Relaxed structures from a DFT study of these cases:
- the reaction Co(Me2amd)* + Cl* + H(Me2amd)(g) → Co(Me2amd)2* + HCl(g) (Me2amd = N,N'-dimethylacetamidinate) at a top Co atom (originally bonded to 5 Cl) on CoCl2(10-14)
- the reaction Co(Me2amd)2* → Co vacancy + Co(Me2amd)2(g) (Me2amd = N,N'-dimethylacetamidinate) at a top Co atom (originally bonded to 5 Cl) on CoCl2(10-14)
- the reaction Co* + 2 Cl* → Co vacancy + CoCl2(g) at a top Co atom (originally bonded to 5 Cl) on CoCl2(10-14)
- the reaction Co* + 2 Cl* + 2 H(Me2amd)(g) → Co vacancy + Co(Me2amd)2(g) + 2 HCl(g) (Me2amd = N,N'-dimethylacetamidinate) at a top Co atom (originally bonded to 5 Cl) on CoCl2(10-14)
- the etch reaction CoCl2(s) + 2 H(Me2amd)(g) → Co(Me2amd)2(g) + 2 HCl(g) (Me2amd = N,N'-dimethylacetamidinate) of bulk CoCl2 (R-3m)
- a top Co atom (originally bonded to 5 Cl) carrying 1 Me2amd (the surface has 1 Cl fewer; Me2amd = N,N'-dimethylacetamidinate) on CoCl2(10-14)
- a top Co atom (originally bonded to 5 Cl) carrying 2 Me2amd (the surface has 2 Cl fewer; Me2amd = N,N'-dimethylacetamidinate) on CoCl2(10-14)

They can include metastable forms and reference structures, such as a clean host or a free molecule. Learned potentials proposed many of the starting structures, and made any amorphous part.

A slab (C8Cl46Co24H18N4, net moment 72 μB), relaxed in r2SCAN+rVV10 with the first 18 atoms held:
100
Lattice="12.6963 0 0 4.9352 11.6979 0 0 0 27.5" pbc="T T F"
Cl 12.586 0.162 6.004
Cl 2.826 2.115 6
Cl 5.766 4.064 6.002
Cl 8.706 6.013 6.003
Cl 11.646 7.96 6.004
Cl 14.584 9.909 6.005
Cl 7.898 0.851 6.411
Cl 10.836 2.801 6.411
Cl 13.774 4.753 6.413
Cl 4.016 6.702 6.414
Cl 6.955 8.65 6.414
Cl 9.894 10.598 6.411
Co 10.335 0.365 6.519
Co 13.272 2.317 6.518
Co 3.514 4.268 6.518
Co 6.454 6.216 6.52
Co 9.395 8.165 6.52
Co 12.332 10.114 6.519
Co 7.786 1.027 8.789
Cl 5.391 1.435 8.838
Co 10.738 2.954 8.828
Cl 3.377 4.459 8.845
Co 13.674 4.893 8.847
Cl 6.331 6.419 8.847
Co 3.91 6.854 8.824
Co 6.859 8.803 8.834
Co 9.775 10.77 8.801
Cl 10.192 0.567 8.859
Cl 13.13 2.503 8.855
Cl 8.359 3.387 8.857
Cl 9.278 8.378 8.854
Cl 12.195 10.333 8.86
Cl 7.38 11.155 8.903
Cl 11.306 5.306 8.953
Cl 14.22 7.246 8.971
Cl 4.469 9.2 8.952
Cl 7.704 1.154 11.203
Cl 3.91 6.848 11.24
Cl 9.732 10.885 11.214
Co 5.306 1.559 11.26
Cl 2.915 1.926 11.343
Cl 10.658 3.003 11.273
Co 8.28 3.491 11.286
Cl 5.873 3.924 11.311
Cl 13.643 4.902 11.297
Cl 6.87 8.855 11.264
Co 11.272 5.338 11.423
Cl 8.869 5.829 11.384
Co 14.238 7.257 11.435
Co 4.469 9.205 11.41
Co 7.346 11.223 11.368
Cl 11.863 7.674 11.621
Cl 14.757 9.653 11.59
Cl 4.966 11.577 11.571
H 12.258 10.541 12.594
H 9.514 0.788 13.361
C 12.009 10.661 13.646
Cl 5.266 1.666 13.703
Co 2.75 2.036 13.683
Cl 8.177 3.525 13.715
Co 5.716 4.067 13.654
Co 8.781 5.961 13.727
H 10.926 10.562 13.745
Cl 14.418 7.142 13.846
Cl 4.552 9.001 13.763
Cl 7.478 11.288 13.805
Cl 11.168 5.267 13.867
H 12.292 11.67 13.947
Co 14.703 9.592 13.977
Co 4.962 11.402 14.016
Co 12.041 7.56 14.089
Cl 13.245 2.092 14.301
Cl 3.476 4.177 14.273
Cl 6.518 6.135 14.312
Cl 9.555 8.026 14.308
C 9.819 0.792 14.408
N 12.698 9.611 14.397
H 10.384 1.713 14.581
N 15.594 11.312 14.663
H 8.912 0.829 15.022
C 12.243 9.422 15.687
N 12.22 8.173 16.045
N 17.347 11.121 16.02
C 16.065 11.197 15.978
H 12.039 11.511 16.172
H 10.577 10.541 16.338
C 11.663 10.541 16.49
H 9.387 0.161 17.014
H 5.962 9.892 17.045
C 15.124 11.133 17.14
H 14.661 10.141 17.183
C 5.46 10.854 17.179
C 11.715 7.75 17.33
H 6.233 11.622 17.25
H 10.633 7.909 17.396
H 11.91 6.686 17.451
H 11.845 10.402 17.555
H 4.898 10.829 18.115
H 15.618 11.324 18.09
H 12.192 8.281 18.16

A slab (C8Cl46Co24H18N4, net moment 72 μB), relaxed in r2SCAN+rVV10 with the first 18 atoms held:
100
Lattice="12.6963 0 0 4.9352 11.6979 0 0 0 27.5" pbc="T T F"
Cl 12.586 0.162 6.004
Cl 2.826 2.115 6
Cl 5.766 4.064 6.002
Cl 8.706 6.013 6.003
Cl 11.646 7.96 6.004
Cl 14.584 9.909 6.005
Cl 7.898 0.851 6.411
Cl 10.836 2.801 6.411
Cl 13.774 4.753 6.413
Cl 4.016 6.702 6.414
Cl 6.955 8.65 6.414
Cl 9.894 10.598 6.411
Co 10.335 0.365 6.519
Co 13.272 2.317 6.518
Co 3.514 4.268 6.518
Co 6.454 6.216 6.52
Co 9.395 8.165 6.52
Co 12.332 10.114 6.519
Co 7.781 1.017 8.794
Cl 5.385 1.424 8.842
Co 10.728 2.963 8.807
Cl 8.339 3.381 8.848
Cl 3.376 4.46 8.846
Co 13.669 4.906 8.823
Co 3.918 6.852 8.839
Co 6.86 8.8 8.849
Co 9.782 10.76 8.814
Cl 10.188 0.57 8.861
Cl 13.125 2.51 8.851
Cl 11.292 5.327 8.901
Cl 6.332 6.416 8.85
Cl 9.277 8.372 8.854
Cl 12.197 10.327 8.858
Cl 7.395 11.144 8.932
Cl 14.237 7.26 8.955
Cl 4.482 9.191 8.99
Cl 7.686 1.139 11.213
Cl 10.644 3.041 11.226
Cl 13.615 4.916 11.249
Cl 9.76 10.866 11.248
Co 5.308 1.554 11.265
Co 8.268 3.496 11.273
Cl 5.875 3.93 11.305
Cl 3.9 6.834 11.27
Cl 6.886 8.836 11.294
Cl 2.93 1.916 11.354
Co 11.253 5.377 11.351
Cl 8.856 5.856 11.369
Co 14.223 7.256 11.416
Co 7.372 11.206 11.407
Cl 11.828 7.757 11.51
Co 4.484 9.185 11.472
Cl 14.785 9.614 11.644
Cl 5.004 11.55 11.597
H 9.868 0.535 12.681
H 11.693 10.78 13.243
Co 5.762 4.111 13.648
C 9.901 0.783 13.739
Cl 5.293 1.68 13.7
Co 2.807 2.069 13.696
Cl 8.183 3.559 13.711
Co 8.83 5.964 13.72
H 10.336 1.782 13.835
Cl 11.182 5.32 13.765
Cl 14.207 7.047 13.811
Cl 4.579 8.974 13.85
Cl 7.507 11.294 13.848
Co 11.956 7.82 13.874
H 8.87 0.825 14.105
Co 14.848 9.543 14.099
Co 5.041 11.377 14.072
Cl 13.31 2.152 14.262
Cl 3.541 4.226 14.275
Cl 6.583 6.191 14.294
C 11.772 10.655 14.322
N 15.658 11.487 14.42
Cl 9.672 8.011 14.461
N 12.728 9.576 14.596
H 10.768 10.463 14.713
H 12.121 11.602 14.741
C 11.014 0.059 15.737
C 13.078 9.427 15.934
N 17.165 11.428 16.049
N 14.343 9.213 16.087
H 9.02 0.51 16.381
H 10.163 1.845 16.489
C 10.049 0.765 16.633
H 11.094 9.192 16.699
C 12.068 9.554 17.03
H 16.034 8.963 17.249
H 11.945 10.606 17.306
C 14.952 8.901 17.36
H 5.964 11.063 17.433
C 5.039 11.634 17.357
H 13.042 0.993 17.516
H 10.237 0.548 17.683
H 14.707 7.881 17.675
H 12.375 9.007 17.92
H 14.642 9.59 18.153
H 17.069 11.31 18.164

A slab (C8Cl46Co24H18N4, net moment 72 μB), relaxed in r2SCAN+rVV10 with the first 18 atoms held:
100
Lattice="12.6963 0 0 4.9352 11.6979 0 0 0 27.5" pbc="T T F"
Cl 12.586 0.162 6.004
Cl 2.826 2.115 6
Cl 5.766 4.064 6.002
Cl 8.706 6.013 6.003
Cl 11.646 7.96 6.004
Cl 14.584 9.909 6.005
Cl 7.898 0.851 6.411
Cl 10.836 2.801 6.411
Cl 13.774 4.753 6.413
Cl 4.016 6.702 6.414
Cl 6.955 8.65 6.414
Cl 9.894 10.598 6.411
Co 10.335 0.365 6.519
Co 13.272 2.317 6.518
Co 3.514 4.268 6.518
Co 6.454 6.216 6.52
Co 9.395 8.165 6.52
Co 12.332 10.114 6.519
Co 7.783 1.015 8.794
Cl 5.387 1.421 8.841
Co 10.729 2.961 8.808
Cl 8.341 3.379 8.848
Cl 3.376 4.461 8.846
Co 13.669 4.907 8.824
Co 3.918 6.854 8.839
Co 6.86 8.801 8.848
Co 9.783 10.759 8.815
Cl 10.189 0.568 8.86
Cl 13.126 2.51 8.851
Cl 11.292 5.326 8.903
Cl 6.332 6.417 8.85
Cl 9.277 8.372 8.854
Cl 12.198 10.324 8.857
Cl 7.397 11.144 8.932
Cl 14.237 7.261 8.956
Cl 4.481 9.192 8.99
Cl 7.688 1.134 11.213
Cl 10.645 3.036 11.226
Cl 13.616 4.917 11.25
Cl 9.763 10.864 11.25
Co 5.311 1.552 11.263
Cl 2.932 1.916 11.349
Co 8.268 3.494 11.271
Cl 5.878 3.929 11.301
Cl 3.899 6.839 11.271
Cl 6.886 8.838 11.293
Co 11.254 5.373 11.354
Cl 8.858 5.854 11.368
Co 14.222 7.26 11.418
Co 7.373 11.207 11.405
Cl 11.83 7.759 11.514
Co 4.483 9.187 11.473
Cl 5.004 11.552 11.596
Cl 14.784 9.62 11.653
H 9.853 0.549 12.705
H 11.67 10.788 13.295
Co 5.772 4.114 13.643
Cl 5.295 1.679 13.695
Co 2.814 2.073 13.691
Cl 8.181 3.557 13.709
Co 8.839 5.969 13.718
C 9.899 0.793 13.764
Cl 11.182 5.316 13.764
Cl 14.212 7.051 13.812
Cl 7.509 11.297 13.846
H 10.333 1.792 13.859
Co 11.965 7.828 13.876
Cl 4.584 8.979 13.852
H 8.873 0.831 14.144
Co 14.861 9.551 14.106
Co 5.047 11.388 14.068
Cl 13.315 2.159 14.255
Cl 3.548 4.23 14.266
Cl 6.594 6.196 14.286
C 11.772 10.653 14.371
N 15.665 11.494 14.429
Cl 9.683 8.012 14.466
N 12.736 9.574 14.618
H 10.777 10.454 14.78
H 12.126 11.598 14.792
C 11.027 0.052 15.749
C 13.098 9.404 15.949
N 17.183 11.429 16.048
N 14.367 9.207 16.091
H 9.032 0.472 16.405
H 10.162 1.816 16.539
C 10.059 0.733 16.66
H 11.107 9.2 16.712
C 12.1 9.481 17.061
H 16.065 8.939 17.239
C 14.984 8.884 17.358
H 12.041 10.504 17.447
H 5.977 11.016 17.424
C 5.067 11.612 17.356
H 13.098 0.963 17.52
H 10.25 0.495 17.706
H 14.731 7.866 17.672
H 12.388 8.834 17.889
H 14.684 9.573 18.155
H 17.091 11.301 18.162

A slab (C8Cl46Co24H18N4, net moment 70 μB), relaxed in r2SCAN+rVV10 with the first 18 atoms held:
100
Lattice="12.6963 0 0 4.9352 11.6979 0 0 0 27.5" pbc="T T F"
Cl 12.586 0.162 6.004
Cl 2.826 2.115 6
Cl 5.766 4.064 6.002
Cl 8.706 6.013 6.003
Cl 11.646 7.96 6.004
Cl 14.584 9.909 6.005
Cl 7.898 0.851 6.411
Cl 10.836 2.801 6.411
Cl 13.774 4.753 6.413
Cl 4.016 6.702 6.414
Cl 6.955 8.65 6.414
Cl 9.894 10.598 6.411
Co 10.335 0.365 6.519
Co 13.272 2.317 6.518
Co 3.514 4.268 6.518
Co 6.454 6.216 6.52
Co 9.395 8.165 6.52
Co 12.332 10.114 6.519
Co 7.776 1.025 8.788
Cl 5.376 1.418 8.848
Co 10.73 2.965 8.821
Cl 8.345 3.382 8.846
Cl 3.365 4.462 8.846
Co 13.662 4.91 8.825
Cl 6.331 6.413 8.848
Co 3.918 6.85 8.831
Co 6.866 8.798 8.84
Co 9.789 10.757 8.824
Cl 10.189 0.574 8.863
Cl 13.125 2.515 8.856
Cl 11.29 5.325 8.909
Cl 14.229 7.273 8.917
Cl 9.282 8.374 8.852
Cl 12.2 10.329 8.858
Cl 7.405 11.143 8.933
Cl 4.487 9.188 8.978
Cl 7.674 1.146 11.194
Co 5.311 1.544 11.284
Cl 2.925 1.914 11.342
Cl 10.655 3.055 11.255
Co 8.272 3.493 11.273
Cl 5.867 3.924 11.304
Cl 13.605 4.957 11.262
Cl 8.841 5.847 11.33
Cl 3.883 6.836 11.253
Co 14.194 7.311 11.343
Cl 6.907 8.833 11.28
Cl 9.767 10.862 11.278
Co 11.242 5.408 11.374
Co 7.382 11.2 11.402
Cl 11.803 7.796 11.466
Co 4.516 9.162 11.46
Cl 5.002 11.54 11.546
Cl 14.832 9.638 11.679
H 9.725 0.436 12.624
Co 5.652 4.027 13.64
C 9.651 0.561 13.7
Cl 5.307 1.658 13.718
Co 2.658 2.039 13.66
Cl 8.195 3.569 13.694
Co 8.689 5.966 13.673
Cl 14.188 7.24 13.732
Cl 11.153 5.455 13.802
Cl 4.654 8.961 13.83
H 9.944 1.585 13.94
Co 11.812 7.873 13.862
Cl 7.445 11.341 13.861
H 8.601 0.419 13.985
Co 14.899 9.421 14.039
Co 4.925 11.385 13.976
Cl 13.134 2.135 14.171
Cl 9.385 8.068 14.202
Cl 3.408 4.151 14.262
Cl 6.432 6.084 14.314
H 10.705 10.551 14.271
N 15.495 11.301 14.329
N 12.278 9.391 15.01
C 11.216 10.38 15.216
H 11.636 11.339 15.537
C 15.788 11.602 15.656
N 14.398 9.128 15.852
H 10.456 10.071 15.942
N 17.033 11.411 15.937
C 13.115 9.207 16.076
H 8.834 0.329 16.242
H 16.34 8.863 16.532
C 9.85 0.508 16.584
H 10.008 1.591 16.629
C 15.325 8.66 16.867
H 15.227 7.578 17.011
C 12.672 0 17.229
H 12.829 1.077 17.347
H 5.879 11.205 17.304
H 11.479 9.045 17.459
C 12.565 9.075 17.471
H 9.971 0.12 17.596
H 15.166 9.155 17.83
H 12.933 8.153 17.925
H 12.887 9.901 18.11
H 16.976 11.351 18.054

A slab (C8Cl46Co24H18N4, net moment 72 μB), relaxed in r2SCAN+rVV10 with the first 18 atoms held:
100
Lattice="12.6963 0 0 4.9352 11.6979 0 0 0 27.5" pbc="T T F"
Cl 12.586 0.162 6.004
Cl 2.826 2.115 6
Cl 5.766 4.064 6.002
Cl 8.706 6.013 6.003
Cl 11.646 7.96 6.004
Cl 14.584 9.909 6.005
Cl 7.898 0.851 6.411
Cl 10.836 2.801 6.411
Cl 13.774 4.753 6.413
Cl 4.016 6.702 6.414
Cl 6.955 8.65 6.414
Cl 9.894 10.598 6.411
Co 10.335 0.365 6.519
Co 13.272 2.317 6.518
Co 3.514 4.268 6.518
Co 6.454 6.216 6.52
Co 9.395 8.165 6.52
Co 12.332 10.114 6.519
Co 7.781 1.019 8.794
Cl 5.385 1.421 8.843
Co 10.728 2.963 8.808
Cl 8.339 3.381 8.849
Cl 3.375 4.461 8.846
Co 13.668 4.908 8.823
Co 3.919 6.853 8.839
Co 6.858 8.803 8.846
Co 9.783 10.76 8.814
Cl 10.189 0.57 8.861
Cl 13.125 2.511 8.852
Cl 11.291 5.327 8.901
Cl 6.332 6.418 8.851
Cl 9.277 8.374 8.854
Cl 12.2 10.327 8.858
Cl 7.395 11.145 8.931
Cl 14.237 7.261 8.952
Cl 4.48 9.192 8.986
Cl 7.688 1.137 11.214
Cl 10.643 3.04 11.227
Cl 13.614 4.918 11.248
Cl 9.762 10.864 11.248
Co 5.312 1.549 11.27
Co 8.266 3.498 11.271
Cl 5.875 3.926 11.307
Cl 3.899 6.84 11.27
Cl 6.883 8.839 11.29
Cl 2.931 1.915 11.354
Co 11.253 5.377 11.351
Cl 8.857 5.858 11.371
Co 14.223 7.261 11.416
Co 7.372 11.207 11.405
Cl 11.832 7.762 11.511
Co 4.48 9.191 11.468
Cl 14.784 9.62 11.648
Cl 5.004 11.553 11.593
H 9.862 0.554 12.702
H 11.687 10.774 13.264
Cl 5.295 1.674 13.701
Co 2.815 2.062 13.697
Cl 8.184 3.559 13.714
Co 5.77 4.108 13.651
Co 8.829 5.969 13.721
C 9.903 0.795 13.762
Cl 11.183 5.322 13.764
Cl 14.214 7.043 13.81
Cl 4.581 8.982 13.85
Cl 7.509 11.289 13.845
H 10.338 1.793 13.861
Co 11.962 7.819 13.873
H 8.875 0.834 14.136
Co 14.858 9.546 14.101
Co 5.042 11.386 14.068
Cl 13.316 2.146 14.269
Cl 3.548 4.218 14.281
Cl 6.583 6.195 14.291
C 11.779 10.649 14.342
N 15.663 11.493 14.429
Cl 9.675 8.012 14.466
N 12.739 9.571 14.605
H 10.78 10.454 14.743
H 12.13 11.597 14.757
C 11.021 0.046 15.752
C 13.096 9.413 15.94
N 14.363 9.198 16.084
N 17.177 11.421 16.05
H 9.022 0.463 16.396
H 10.149 1.809 16.54
C 10.047 0.725 16.658
H 11.13 9.112 16.727
C 12.088 9.53 17.04
H 16.065 8.983 17.234
C 14.987 8.865 17.344
H 11.915 10.585 17.276
H 0.577 0.89 17.442
C 5.073 11.589 17.352
H 5.876 10.861 17.473
H 14.792 7.821 17.612
H 10.229 0.487 17.705
H 12.423 9.03 17.946
H 14.647 9.503 18.166
H 17.056 11.452 18.17
